Relaxed structures from a DFT study of As on Al's site at the prismatic stacking fault on (11-20) in AlN (P63mc)

They can include metastable forms and reference structures, such as a clean host or a free molecule. Learned potentials proposed many of the starting structures, and made any amorphous part.

A guest at one site (Al119AsN120), relaxed in r2SCAN:
240
Lattice="9.9579 0 0 0 10.7633 0 -2.4895 0 23.4933" pbc="T T T"
Al 0.01 0.898 0.716
N 3.089 0.897 0.71
Al 4.989 0.897 0.711
N 8.069 0.898 0.717
N 0.6 4.487 0.716
Al 2.499 4.487 0.709
N 5.58 4.487 0.702
Al 7.48 4.486 0.714
Al 0.01 6.28 0.715
N 3.089 6.279 0.712
Al 4.99 6.28 0.711
N 8.069 6.28 0.715
N 0.6 9.868 0.716
Al 2.5 9.867 0.713
N 5.58 9.868 0.711
Al 7.479 9.868 0.716
Al 4.989 3.589 2.249
N 0.6 1.795 2.271
Al 2.501 1.795 2.263
N 5.579 1.795 2.261
Al 7.479 1.796 2.27
Al 0.011 3.588 2.269
N 3.087 3.589 2.257
N 8.072 3.588 2.267
N 0.601 7.177 2.269
Al 2.503 7.176 2.267
N 5.578 7.178 2.262
Al 7.477 7.179 2.267
Al 0.011 8.971 2.269
N 3.09 8.97 2.265
Al 4.99 8.971 2.264
N 8.069 8.972 2.27
Al 0.008 0.897 3.822
N 3.091 0.897 3.811
Al 4.993 0.899 3.815
N 8.069 0.903 3.828
N 0.596 4.487 3.828
Al 2.495 4.487 3.811
N 5.586 4.483 3.786
Al 7.483 4.486 3.818
Al 0.007 6.281 3.819
N 3.091 6.279 3.82
Al 4.994 6.276 3.816
N 8.068 6.282 3.818
N 0.601 9.867 3.824
Al 2.501 9.869 3.816
N 5.581 9.871 3.813
Al 7.48 9.871 3.823
N 3.079 3.574 5.339
Al 4.965 3.582 5.321
N 0.595 1.792 5.381
Al 2.496 1.791 5.362
N 5.586 1.791 5.372
Al 7.486 1.805 5.389
Al 0.022 3.584 5.38
N 8.08 3.603 5.389
N 0.597 7.168 5.379
Al 2.497 7.182 5.37
N 5.586 7.192 5.356
Al 7.484 7.18 5.373
Al 0.012 8.969 5.377
N 3.087 8.974 5.369
Al 4.99 8.97 5.361
N 8.076 8.975 5.378
N 5.464 4.546 6.802
Al 0.023 0.89 6.928
N 3.086 0.891 6.898
Al 4.971 0.856 6.902
N 8.083 0.913 6.949
N 0.723 4.473 6.94
Al 2.642 4.489 6.932
Al 7.353 4.514 6.887
Al 0.021 6.268 6.931
N 3.08 6.324 6.932
Al 4.964 6.311 6.904
N 8.08 6.267 6.924
N 5.587 9.838 6.916
N 0.599 9.86 6.937
Al 2.499 9.873 6.924
Al 7.483 9.875 6.929
N 5.489 1.658 8.48
N 0.739 1.786 8.489
Al 2.647 1.832 8.482
Al 7.373 1.787 8.487
As 0.01 3.564 8.512
N 3.222 3.597 8.466
Al 5.236 3.567 8.467
N 7.276 3.6 8.457
N 0.605 7.166 8.484
Al 2.5 7.21 8.493
N 5.59 7.161 8.48
Al 7.479 7.178 8.48
Al 0.006 8.948 8.488
Al 4.997 8.947 8.486
N 3.101 8.989 8.481
N 8.075 8.968 8.483
Al 0.037 0.893 10.012
N 3.092 0.948 10.035
Al 4.971 0.853 10.027
N 8.098 0.972 9.993
N 0.769 4.421 9.992
Al 2.702 4.491 9.999
Al 7.337 4.488 10.023
Al 0.02 6.276 10
Al 4.984 6.315 10.038
N 8.082 6.305 9.996
N 3.1 6.389 10.031
N 0.611 9.806 10.006
N 5.593 9.77 10.03
Al 2.51 9.869 10.013
Al 7.487 9.865 10.007
N 5.435 4.469 10.099
Al 2.507 0.888 11.825
N 5.594 0.949 11.819
Al 7.489 0.898 11.805
N 0.609 0.96 11.817
N 8.081 4.397 11.787
Al 0.024 4.465 11.805
N 0.59 6.316 11.801
Al 2.487 6.279 11.818
Al 7.501 6.275 11.814
N 5.611 6.383 11.84
N 3.1 9.797 11.822
N 8.081 9.806 11.809
Al 0.016 9.87 11.814
Al 5 9.855 11.829
N 3.087 4.455 11.858
Al 4.967 4.54 11.878
Al 0.006 1.81 13.339
N 3.097 1.789 13.345
Al 4.992 1.818 13.333
N 8.074 1.782 13.339
N 0.601 3.59 13.341
Al 2.494 3.568 13.35
Al 7.479 3.563 13.33
Al 0.01 7.188 13.333
N 3.09 7.169 13.346
N 8.083 7.165 13.342
Al 2.499 8.948 13.341
Al 7.481 8.948 13.334
N 0.606 8.971 13.336
N 5.588 3.602 13.358
Al 4.987 7.212 13.354
N 5.59 8.985 13.361
N 0.6 0.901 14.891
Al 2.499 0.889 14.897
N 5.577 0.91 14.895
Al 7.475 0.886 14.893
Al 0.006 4.493 14.893
N 3.088 4.477 14.903
Al 4.987 4.495 14.909
N 8.067 4.477 14.886
N 0.6 6.283 14.888
Al 2.499 6.268 14.898
N 5.576 6.288 14.901
Al 7.475 6.269 14.894
Al 0.009 9.872 14.892
N 3.088 9.861 14.895
Al 4.987 9.883 14.903
N 8.07 9.858 14.89
Al 0.009 1.794 16.444
N 3.088 1.792 16.446
Al 4.989 1.799 16.448
N 8.068 1.791 16.441
N 0.597 3.589 16.442
Al 7.479 3.585 16.443
Al 0.01 7.177 16.443
N 3.088 7.174 16.446
N 8.068 7.173 16.442
N 0.599 8.97 16.442
Al 2.499 8.968 16.447
N 5.579 8.974 16.448
Al 7.479 8.967 16.444
Al 2.498 3.585 16.451
N 5.58 3.591 16.452
Al 4.988 7.181 16.451
N 0.599 0.897 17.996
Al 2.499 0.896 17.999
N 5.579 0.899 18
Al 7.478 0.896 17.997
N -1.89 4.484 17.996
Al 0.009 4.486 17.996
N 3.089 4.485 18
Al 4.989 4.487 18.003
N 0.599 6.279 17.996
Al 2.499 6.278 17.999
N 5.579 6.28 18.001
Al 7.478 6.278 17.998
N -1.89 9.866 17.997
Al 0.01 9.867 17.996
N 3.089 9.866 17.999
Al 4.989 9.869 18.001
N -1.89 1.794 19.549
Al 0.01 1.794 19.549
N 3.089 1.795 19.55
N 0.599 3.588 19.548
N -1.89 7.176 19.55
Al 0.01 7.176 19.549
N 3.089 7.177 19.55
N 0.599 8.97 19.549
Al 4.989 1.795 19.552
Al 2.499 3.588 19.55
N 5.579 3.588 19.552
Al 7.478 3.588 19.55
Al 4.989 7.177 19.553
Al 2.499 8.97 19.551
N 5.579 8.97 19.552
Al 7.479 8.97 19.551
N 0.6 0.897 21.101
Al 2.5 0.897 21.102
N 5.579 0.898 21.104
Al 7.479 0.898 21.103
N -1.89 4.486 21.102
Al 0.01 4.486 21.1
N 3.09 4.486 21.099
Al 4.989 4.486 21.104
N 0.6 6.279 21.101
Al 2.5 6.279 21.102
N 5.579 6.279 21.104
Al 7.479 6.279 21.103
N -1.89 9.867 21.103
Al 0.01 9.867 21.102
N 3.089 9.867 21.102
Al 4.989 9.868 21.104
Al 2.5 3.588 22.649
N -1.89 1.795 22.656
Al 0.01 1.795 22.653
N 3.09 1.795 22.652
Al 4.99 1.795 22.657
N 0.599 3.588 22.651
N 5.58 3.588 22.655
Al 7.479 3.589 22.656
N -1.889 7.177 22.655
Al 0.01 7.177 22.654
N 3.09 7.178 22.652
Al 4.989 7.177 22.656
N 0.6 8.97 22.653
Al 2.5 8.97 22.654
N 5.579 8.971 22.657
Al 7.479 8.971 22.656

A guest at one site (Al119AsN120), relaxed in r2SCAN:
240
Lattice="9.9579 0 0 0 10.7633 0 -2.4895 0 23.4933" pbc="T T T"
Al 0.019 0.9 0.711
N 3.098 0.901 0.714
Al 4.997 0.901 0.719
N 8.076 0.901 0.715
N 0.61 4.495 0.672
Al 2.509 4.491 0.709
N 5.587 4.491 0.709
Al 7.484 4.492 0.71
Al 0.021 6.287 0.708
N 3.099 6.285 0.713
Al 4.998 6.284 0.718
N 8.077 6.284 0.714
N 0.608 9.874 0.707
Al 2.507 9.872 0.717
N 5.587 9.871 0.716
Al 7.486 9.871 0.718
Al 0.016 3.595 2.21
N 0.614 7.197 2.248
N 0.613 1.807 2.251
Al 2.515 1.809 2.266
N 5.59 1.799 2.27
Al 7.488 1.803 2.268
N 3.11 3.598 2.256
Al 5.005 3.597 2.268
N 8.075 3.592 2.255
Al 2.511 7.184 2.268
N 5.593 7.182 2.269
Al 7.495 7.184 2.271
Al 0.023 8.987 2.267
N 3.1 8.979 2.27
Al 4.999 8.975 2.271
N 8.079 8.981 2.273
N 0.61 4.496 3.705
Al 0.027 0.935 3.815
N 3.103 0.91 3.821
Al 5.002 0.905 3.824
N 8.085 0.916 3.826
Al 2.504 4.495 3.815
N 5.616 4.494 3.815
Al 7.512 4.498 3.817
Al 0.044 6.297 3.809
N 3.104 6.289 3.823
Al 5.006 6.283 3.825
N 8.096 6.291 3.821
N 0.613 9.916 3.804
Al 2.512 9.883 3.821
N 5.59 9.876 3.822
Al 7.487 9.885 3.821
Al 0.057 3.649 5.299
N 3.166 3.576 5.334
N 0.606 7.296 5.313
N 0.613 1.824 5.392
Al 2.52 1.816 5.373
N 5.609 1.785 5.386
Al 7.505 1.807 5.384
Al 5.034 3.584 5.359
N 8.098 3.602 5.39
Al 2.5 7.191 5.374
N 5.613 7.185 5.373
Al 7.508 7.192 5.369
Al 0.013 9.036 5.351
N 3.106 8.991 5.375
Al 5.002 8.973 5.374
N 8.072 9 5.381
N 0.828 4.782 6.468
Al 2.564 4.559 6.832
Al 0.045 6.345 6.839
Al 0.012 0.892 6.927
N 3.087 0.909 6.934
Al 4.984 0.883 6.922
N 5.595 4.479 6.937
Al 7.49 4.501 6.929
N 3.166 6.348 6.933
Al 5.03 6.292 6.927
N 8.088 6.289 6.936
N 0.603 9.873 6.941
Al 2.504 9.877 6.925
N 5.583 9.859 6.942
Al 7.48 9.878 6.935
N 8.074 0.915 6.955
N 3.062 3.605 8.447
Al 2.522 1.804 8.496
N 5.549 1.771 8.495
Al 7.427 1.764 8.517
As -0.014 3.528 8.458
Al 4.971 3.565 8.477
N 0.607 7.154 8.475
Al 2.505 7.195 8.475
N 5.601 7.168 8.503
Al 7.489 7.19 8.491
Al 0.013 8.941 8.489
Al 4.985 8.944 8.491
N 3.092 8.983 8.491
N 8.078 8.973 8.491
N 0.615 1.672 8.573
N 7.96 3.557 8.571
Al 4.978 0.877 10.026
N 8.055 0.928 10.032
N 3.089 0.953 10.032
N 5.529 4.418 10.022
Al 2.518 4.477 9.998
Al -0.005 6.273 10
N 3.073 6.333 10.013
Al 4.973 6.278 10.013
N 8.064 6.319 10.021
N 0.598 9.749 10.046
N 5.577 9.789 10.024
Al 7.47 9.839 10.025
Al 2.494 9.854 10.021
Al -0.017 0.819 10.069
N 0.579 4.357 10.057
Al 7.411 4.486 10.063
N 0.591 0.917 11.847
Al 2.489 0.872 11.83
N 5.572 0.942 11.829
Al 7.463 0.866 11.834
N 3.068 4.407 11.815
N 8.04 4.416 11.839
Al 4.961 4.484 11.828
N 0.586 6.308 11.806
Al 2.485 6.259 11.817
N 5.57 6.336 11.819
Al 7.465 6.279 11.83
Al 0.004 9.822 11.845
N 3.087 9.786 11.825
N 8.064 9.775 11.83
Al 4.981 9.852 11.826
Al -0.033 4.473 11.859
N 3.077 1.772 13.35
Al 4.968 1.801 13.345
Al 2.477 3.551 13.341
N 5.559 3.585 13.347
N 3.078 7.147 13.343
Al -0.003 7.17 13.344
Al 4.97 7.184 13.344
Al 2.489 8.93 13.347
Al -0.011 1.791 13.354
N 8.056 1.77 13.351
Al 7.448 3.548 13.354
N 0.583 3.574 13.357
N 8.064 7.152 13.353
N 0.598 8.945 13.363
Al 7.462 8.931 13.353
N 5.571 8.963 13.353
N 0.585 0.886 14.904
Al 2.484 0.873 14.904
N 5.564 0.893 14.898
Al 7.462 0.873 14.906
Al -0.009 4.475 14.911
N 3.072 4.463 14.893
Al 4.969 4.482 14.903
N 8.051 4.462 14.899
N 0.585 6.265 14.896
Al 2.484 6.253 14.901
N 5.563 6.273 14.896
Al 7.462 6.254 14.905
N 3.076 9.845 14.897
N 8.056 9.846 14.899
Al -0.004 9.858 14.908
Al 4.974 9.865 14.904
N 3.078 1.78 16.448
N 8.057 1.781 16.448
N 5.566 3.579 16.447
N 3.078 7.162 16.444
N 8.058 7.162 16.445
N 5.569 8.961 16.449
Al -0.001 1.783 16.456
Al 4.977 1.786 16.452
N 0.589 3.575 16.451
Al 2.488 3.573 16.452
Al 7.465 3.573 16.453
Al 0 7.165 16.451
Al 4.978 7.168 16.451
N 0.59 8.957 16.452
Al 2.49 8.955 16.453
Al 7.468 8.955 16.454
N 0.593 0.887 18.004
Al 2.492 0.887 18.005
N 5.571 0.889 18.001
Al 7.471 0.887 18.004
N -1.897 4.477 17.996
Al 0.003 4.477 18.004
N 3.082 4.476 17.998
Al 4.981 4.478 18.002
N 0.593 6.27 18
Al 2.492 6.269 18.003
N 5.571 6.271 18
Al 7.471 6.269 18.002
N -1.896 9.858 17.999
Al 0.003 9.858 18.005
N 3.083 9.857 18
Al 4.982 9.86 18.004
N -1.893 1.789 19.548
N 5.575 3.582 19.549
Al 7.474 3.582 19.549
N -1.893 7.172 19.547
N 3.086 7.171 19.55
Al 0.007 1.789 19.556
N 3.086 1.789 19.551
Al 4.985 1.789 19.555
N 0.597 3.581 19.551
Al 2.496 3.582 19.554
Al 0.007 7.171 19.554
Al 4.985 7.171 19.554
N 0.597 8.963 19.554
Al 2.496 8.964 19.557
N 5.576 8.964 19.553
Al 7.475 8.964 19.555
N 0.601 0.894 21.104
Al 2.5 0.895 21.108
N 5.579 0.894 21.104
Al 7.479 0.894 21.104
N -1.888 4.485 21.088
Al 0.011 4.483 21.103
N 3.09 4.484 21.1
Al 4.988 4.484 21.102
N 0.601 6.277 21.103
Al 2.5 6.277 21.107
N 5.579 6.277 21.103
Al 7.479 6.277 21.102
N -1.889 9.866 21.1
Al 0.011 9.865 21.107
N 3.09 9.865 21.103
Al 4.989 9.865 21.107
N -1.886 1.796 22.648
N 0.606 3.588 22.65
N 5.582 3.588 22.65
Al 7.482 3.589 22.637
N -1.885 7.181 22.645
Al 0.015 1.796 22.657
N 3.094 1.795 22.656
Al 4.993 1.795 22.657
Al 2.504 3.589 22.657
Al 0.014 7.178 22.657
N 3.094 7.178 22.654
Al 4.994 7.178 22.658
N 0.605 8.971 22.657
Al 2.504 8.971 22.66
N 5.583 8.971 22.657
Al 7.483 8.971 22.656

A guest at one site (Al119AsN120), relaxed in r2SCAN:
240
Lattice="9.9579 0 0 0 10.7633 0 -2.4895 0 23.4933" pbc="T T T"
Al 0.009 0.893 0.701
N 3.09 0.896 0.71
Al 4.989 0.896 0.71
N 8.067 0.897 0.711
N 0.599 4.484 0.704
Al 2.499 4.484 0.711
N 5.578 4.486 0.712
Al 7.477 4.487 0.709
Al 0.011 6.279 0.703
N 3.09 6.277 0.71
Al 4.989 6.28 0.713
N 8.068 6.28 0.71
N 0.601 9.867 0.71
Al 2.501 9.866 0.711
N 5.58 9.867 0.711
Al 7.48 9.867 0.712
N 0.598 1.787 2.249
N 0.604 7.181 2.248
Al 2.497 1.792 2.26
N 5.577 1.794 2.264
Al 7.476 1.796 2.26
Al 0.007 3.58 2.251
N 3.087 3.584 2.263
Al 4.985 3.588 2.264
N 8.065 3.588 2.262
Al 2.505 7.176 2.265
N 5.58 7.18 2.263
Al 7.478 7.183 2.26
Al 0.017 8.972 2.265
N 3.091 8.972 2.262
Al 4.991 8.972 2.266
N 8.075 8.976 2.267
Al 0.005 0.895 3.795
N 3.084 0.896 3.815
Al 4.982 0.893 3.812
N 8.067 0.911 3.827
N 0.599 4.486 3.784
Al 2.497 4.489 3.813
N 5.574 4.485 3.815
Al 7.468 4.498 3.807
Al 0.004 6.261 3.778
N 3.097 6.276 3.813
Al 4.992 6.282 3.819
N 8.063 6.284 3.807
N 0.602 9.864 3.834
Al 2.508 9.86 3.825
N 5.596 9.872 3.814
Al 7.492 9.872 3.823
Al 7.433 1.837 5.346
N 0.611 1.897 5.292
N 0.6 7.088 5.323
N 3.143 8.951 5.34
Al 2.522 1.805 5.367
N 5.544 1.8 5.369
N 3.086 3.602 5.378
Al 4.979 3.602 5.374
N 8.054 3.615 5.37
Al -0.008 3.656 5.352
Al 2.496 7.174 5.37
N 5.598 7.166 5.376
Al 7.493 7.177 5.374
Al 0.037 8.882 5.367
Al 5.016 8.96 5.362
N 8.083 8.98 5.381
As 0.007 0.873 6.91
N 3.054 0.877 6.928
Al 4.975 0.883 6.928
N 7.95 0.971 6.933
N 0.593 4.479 6.932
Al 2.492 4.503 6.929
N 5.574 4.482 6.932
Al 7.469 4.512 6.929
Al 0.025 6.28 6.932
N 3.089 6.293 6.933
Al 4.988 6.278 6.93
N 8.08 6.295 6.934
N 0.778 9.385 6.941
Al 2.547 9.781 6.931
N 5.581 9.856 6.933
Al 7.474 9.868 6.931
Al 2.517 1.818 8.491
N 5.552 1.793 8.491
N 0.612 1.867 8.546
Al 7.434 1.854 8.522
Al -0.008 3.623 8.504
N 3.09 3.603 8.481
Al 4.977 3.581 8.491
N 8.062 3.618 8.49
N 0.609 7.08 8.543
Al 2.496 7.192 8.5
N 5.603 7.158 8.488
Al 7.491 7.196 8.494
Al 0.037 8.861 8.511
Al 5.016 8.94 8.507
N 3.15 8.957 8.525
N 8.092 8.984 8.482
Al 0.011 0.895 10.031
Al 4.987 0.89 10.018
N 3.092 0.957 10.015
N 8.076 0.971 10.009
N 0.605 4.408 10.045
N 5.584 4.419 10.017
Al 2.501 4.483 10.018
Al 7.475 4.499 10.023
N 3.106 6.329 10.019
Al 4.997 6.275 10.015
N 8.071 6.346 10.028
N 0.611 9.804 10.005
N 5.61 9.81 10.018
Al 2.513 9.863 10.009
Al 7.5 9.873 10.01
Al 0.007 6.246 10.052
Al 2.506 0.888 11.82
Al 7.482 0.893 11.818
N 0.61 0.951 11.825
N 5.587 0.961 11.818
N 3.097 4.412 11.822
N 8.075 4.421 11.824
Al 0.014 4.474 11.839
Al 4.991 4.485 11.821
N 0.611 6.327 11.841
Al 2.508 6.268 11.821
N 5.587 6.338 11.821
Al 7.481 6.276 11.829
N 3.104 9.801 11.817
N 8.085 9.806 11.815
Al 0.023 9.861 11.818
Al 5.001 9.866 11.817
Al 0.008 1.807 13.344
N 3.096 1.779 13.345
Al 4.987 1.813 13.339
N 8.074 1.782 13.344
Al 2.499 3.56 13.342
N 5.584 3.594 13.346
Al 7.475 3.563 13.342
Al 0.011 7.193 13.348
N 3.098 7.163 13.346
Al 4.989 7.195 13.34
N 8.076 7.168 13.349
Al 2.503 8.944 13.337
Al 7.482 8.949 13.336
N 0.61 8.973 13.345
N 5.59 8.976 13.343
N 0.607 3.585 13.357
N 0.6 0.899 14.897
Al 2.498 0.882 14.897
N 5.578 0.902 14.893
Al 7.476 0.884 14.896
Al 0.008 4.491 14.903
N 3.088 4.474 14.895
Al 4.986 4.493 14.897
N 8.067 4.475 14.895
N 0.6 6.281 14.9
Al 2.498 6.266 14.897
N 5.578 6.284 14.894
Al 7.476 6.267 14.898
Al 0.009 9.872 14.896
N 3.09 9.855 14.893
Al 4.988 9.874 14.895
N 8.069 9.857 14.892
Al 0.01 1.793 16.447
N 3.089 1.789 16.444
Al 4.989 1.794 16.445
N 8.068 1.789 16.443
N 0.6 3.586 16.448
Al 2.499 3.582 16.447
N 5.578 3.588 16.445
Al 7.478 3.583 16.446
Al 0.01 7.175 16.449
N 3.09 7.171 16.445
Al 4.989 7.176 16.446
N 8.068 7.172 16.445
N 0.6 8.968 16.445
Al 2.5 8.964 16.445
N 5.579 8.97 16.444
Al 7.479 8.965 16.445
N 0.6 0.895 17.998
Al 2.499 0.893 17.998
N 5.579 0.895 17.997
Al 7.478 0.894 17.996
N -1.89 4.482 17.997
Al 0.01 4.484 17.999
N 3.089 4.482 17.998
Al 4.989 4.484 17.997
N 0.6 6.276 18
Al 2.499 6.275 17.998
N 5.579 6.277 17.998
Al 7.478 6.276 17.997
N -1.89 9.864 17.996
Al 0.01 9.865 17.997
N 3.089 9.864 17.997
Al 4.989 9.866 17.997
N -1.89 1.792 19.547
Al 0.01 1.792 19.549
N 3.089 1.792 19.549
Al 4.989 1.793 19.549
Al 2.499 3.586 19.55
N 5.579 3.586 19.549
Al 7.478 3.585 19.548
N -1.889 7.175 19.547
N 3.089 7.174 19.549
Al 4.989 7.175 19.549
N 0.6 8.967 19.549
Al 2.5 8.967 19.549
N 5.579 8.968 19.549
Al 7.479 8.967 19.548
N 0.6 3.585 19.55
Al 0.01 7.174 19.55
N 0.6 0.895 21.101
Al 2.5 0.895 21.101
N 5.579 0.895 21.101
Al 7.478 0.895 21.097
N -1.89 4.484 21.098
Al 0.01 4.484 21.101
N 3.089 4.484 21.101
Al 4.988 4.484 21.1
N 0.6 6.277 21.101
Al 2.499 6.277 21.101
N 5.579 6.277 21.1
Al 7.478 6.277 21.098
N -1.89 9.866 21.1
Al 0.01 9.865 21.101
N 3.09 9.866 21.101
Al 4.989 9.866 21.101
N -1.89 1.794 22.647
Al 7.478 3.587 22.648
N -1.889 7.176 22.647
Al 0.01 1.793 22.651
N 3.089 1.794 22.652
Al 4.988 1.794 22.651
N 0.6 3.586 22.653
Al 2.499 3.588 22.653
N 5.578 3.587 22.652
Al 0.011 7.175 22.652
N 3.09 7.176 22.653
Al 4.989 7.176 22.651
N 0.601 8.968 22.652
Al 2.5 8.969 22.653
N 5.58 8.969 22.653
Al 7.479 8.968 22.652

A guest at one site (Al119AsN120), relaxed in r2SCAN:
240
Lattice="9.9579 0 0 0 10.7633 0 -2.4895 0 23.4933" pbc="T T T"
Al -0.004 0.883 0.682
N 3.077 0.886 0.708
Al 4.975 0.886 0.704
N 8.054 0.884 0.698
N 0.588 4.473 0.706
Al 2.488 4.475 0.709
N 5.567 4.475 0.711
Al 7.466 4.474 0.705
Al -0.002 6.264 0.703
N 3.078 6.268 0.711
Al 4.977 6.268 0.709
N 8.057 6.266 0.708
N 0.587 9.854 0.699
Al 2.487 9.856 0.705
N 5.565 9.857 0.709
Al 7.464 9.854 0.701
N 0.585 1.78 2.226
Al 7.456 1.784 2.241
Al -0.007 8.947 2.239
Al 2.484 1.784 2.256
N 5.56 1.784 2.259
Al -0.004 3.573 2.253
N 3.074 3.578 2.265
Al 4.973 3.578 2.262
N 8.054 3.574 2.259
N 0.586 7.159 2.257
Al 2.487 7.164 2.261
N 5.565 7.165 2.263
Al 7.463 7.161 2.258
N 3.073 8.959 2.26
Al 4.972 8.957 2.258
N 8.052 8.954 2.254
Al -0.026 0.861 3.738
N 3.072 0.886 3.814
Al 4.966 0.883 3.808
N 8.039 0.881 3.791
N 0.587 4.469 3.808
Al 2.487 4.478 3.817
N 5.565 4.474 3.815
Al 7.464 4.473 3.811
Al -0.003 6.259 3.807
N 3.076 6.272 3.817
Al 4.975 6.268 3.816
N 8.055 6.264 3.812
N 0.578 9.844 3.79
Al 7.451 9.849 3.802
Al 2.481 9.856 3.809
N 5.557 9.854 3.812
N 0.587 1.778 5.242
Al 7.429 1.795 5.321
Al -0.023 8.924 5.318
Al 2.509 1.793 5.369
N 5.54 1.786 5.365
Al -0.004 3.594 5.367
N 3.074 3.589 5.375
Al 4.975 3.588 5.375
N 8.058 3.572 5.368
N 0.587 7.148 5.36
Al 2.488 7.17 5.373
N 5.564 7.164 5.37
Al 7.463 7.154 5.368
N 3.069 8.972 5.369
Al 4.967 8.956 5.366
N 8.043 8.951 5.354
As 0.005 0.924 6.923
Al 4.963 0.894 6.938
N 7.989 0.868 6.863
N 0.597 4.454 6.934
Al 2.501 4.486 6.942
N 5.591 4.475 6.919
Al 7.486 4.485 6.929
Al 0.011 6.261 6.933
N 3.08 6.287 6.927
Al 4.98 6.263 6.927
N 8.068 6.28 6.926
N 0.581 9.814 6.859
Al 7.431 9.832 6.903
Al 2.511 9.886 6.925
N 5.542 9.854 6.922
N 3.043 0.933 6.963
N 5.607 1.784 8.477
Al 7.494 1.818 8.503
N 3.155 3.645 8.491
Al 5.022 3.582 8.495
N 8.093 3.596 8.485
N 0.606 7.204 8.462
Al 2.499 7.205 8.489
N 5.586 7.167 8.469
Al 7.477 7.201 8.482
Al 4.982 8.945 8.494
Al 0.003 8.968 8.491
N 3.09 8.988 8.472
N 8.074 8.988 8.457
Al 2.542 1.868 8.613
Al 0.039 3.624 8.579
N 0.807 2.064 9.023
N 3.194 0.92 10.049
Al 5.053 0.876 10.022
N 8.088 0.944 10.012
N 5.62 4.438 10.013
Al 2.494 4.518 10.005
Al 7.511 4.512 10.014
N 0.61 4.608 10.01
Al 5.006 6.289 10.013
Al 0.018 6.379 10.037
N 3.115 6.376 10.017
N 8.075 6.386 10.02
N 0.617 9.813 10.01
N 5.615 9.779 10.013
Al 2.522 9.874 10.016
Al 7.506 9.855 10.014
Al 0.039 0.934 10.13
Al 2.531 0.874 11.832
N 5.62 0.938 11.829
Al 7.506 0.874 11.828
N 3.102 4.438 11.807
N 8.098 4.445 11.815
Al 0.037 4.546 11.81
Al 5.001 4.496 11.81
Al 2.514 6.301 11.819
N 5.594 6.35 11.82
Al 7.487 6.292 11.824
N 0.619 6.409 11.845
Al 0.039 9.836 11.839
N 3.109 9.773 11.825
N 8.099 9.784 11.817
Al 5.003 9.853 11.818
N 0.635 0.887 11.909
N 3.115 1.788 13.347
Al 5.006 1.813 13.333
N 8.089 1.788 13.344
N 0.615 3.605 13.327
Al 2.509 3.568 13.324
N 5.598 3.598 13.332
Al 7.493 3.571 13.325
Al 4.997 7.196 13.345
Al 7.486 8.948 13.344
N 5.597 8.976 13.35
Al 0.025 1.815 13.359
Al 0.011 7.208 13.373
N 3.11 7.164 13.359
N 8.078 7.169 13.358
Al 2.506 8.94 13.352
N 0.618 8.972 13.379
N 0.61 0.911 14.918
Al 2.507 0.89 14.898
N 5.588 0.905 14.894
Al 7.484 0.89 14.895
Al 0.016 4.491 14.891
N 3.095 4.471 14.889
Al 4.993 4.489 14.888
N 8.075 4.474 14.89
N 0.606 6.279 14.909
Al 2.504 6.263 14.899
N 5.584 6.28 14.897
Al 7.48 6.264 14.9
Al 0.016 9.885 14.908
N 3.097 9.861 14.9
Al 4.995 9.877 14.896
N 8.075 9.863 14.897
N 3.096 1.79 16.449
Al 4.994 1.794 16.443
N 8.072 1.791 16.447
N 0.604 3.589 16.445
Al 2.504 3.582 16.441
N 5.583 3.587 16.441
Al 7.482 3.583 16.441
N 3.092 7.17 16.448
Al 4.992 7.174 16.445
N 8.071 7.171 16.448
Al 2.503 8.964 16.447
N 5.583 8.968 16.444
Al 7.482 8.965 16.444
Al 0.014 1.798 16.456
Al 0.013 7.176 16.453
N 0.603 8.969 16.453
N 0.601 0.893 18.005
Al 2.5 0.892 17.996
N 5.579 0.892 17.996
Al 7.478 0.892 17.993
N -1.889 4.481 17.996
Al 0.01 4.483 17.995
N 3.09 4.48 17.997
Al 4.989 4.482 17.992
N 0.601 6.275 18.003
Al 2.5 6.273 17.997
N 5.579 6.274 17.998
Al 7.478 6.273 17.996
N -1.889 9.863 17.998
Al 0.01 9.864 18
N 3.09 9.862 18.001
Al 4.989 9.863 17.994
N -1.892 1.79 19.545
Al 0.007 1.79 19.549
N 3.087 1.789 19.55
Al 4.985 1.789 19.543
N 0.597 3.582 19.549
Al 2.497 3.582 19.545
N 5.576 3.582 19.546
Al 7.475 3.582 19.543
N -1.892 7.17 19.549
Al 0.007 7.17 19.55
Al 4.986 7.17 19.546
Al 2.496 8.963 19.547
N 5.576 8.962 19.547
Al 7.475 8.962 19.544
N 3.087 7.17 19.551
N 0.597 8.963 19.551
N 0.594 0.888 21.101
Al 2.493 0.889 21.096
N 5.572 0.888 21.095
Al 7.472 0.888 21.089
N -1.895 4.478 21.098
Al 0.004 4.478 21.098
N 3.083 4.478 21.101
Al 4.983 4.477 21.095
N 0.594 6.27 21.102
Al 2.493 6.271 21.098
N 5.573 6.27 21.099
Al 7.472 6.27 21.096
N -1.896 9.859 21.097
Al 0.004 9.859 21.098
N 3.083 9.86 21.101
Al 4.982 9.859 21.095
N -1.898 1.786 22.638
Al 0.001 1.786 22.647
Al 4.978 1.785 22.641
Al 2.49 3.579 22.649
N 5.57 3.578 22.649
Al 7.469 3.578 22.644
N -1.898 7.165 22.65
Al 4.979 7.165 22.648
Al 2.49 8.959 22.648
N 5.569 8.958 22.647
Al 7.468 8.957 22.641
N 3.079 1.786 22.65
N 0.591 3.579 22.652
Al 0.001 7.166 22.65
N 3.08 7.167 22.653
N 0.591 8.959 22.651
